Relaxed surfaces of TaSn2C2Zr2 (P-3m1)

Miller indices refer to the conventional cell with roughly a = 3.3 Å, c = 12.9 Å. A slab's termination, or an adsorbate's site, needn't be the most stable one. Unless it was free, the lattice is the bulk crystal's, which may come from another functional.

A (0001) slab (2 C, 2 Sn, 1 Ta and 2 Zr atoms), relaxed in r2SCAN:
7
Lattice="3.3067 0 0 -1.6533 2.8637 0 0 0 24.7529" pbc="T T F"
Sn 0 0 7.29
Zr 0 1.909 9.912
C 1.653 0.955 11.115
Ta 0 0 12.376
C 0 1.909 13.637
Zr 1.653 0.955 14.841
Sn 0 0 17.463
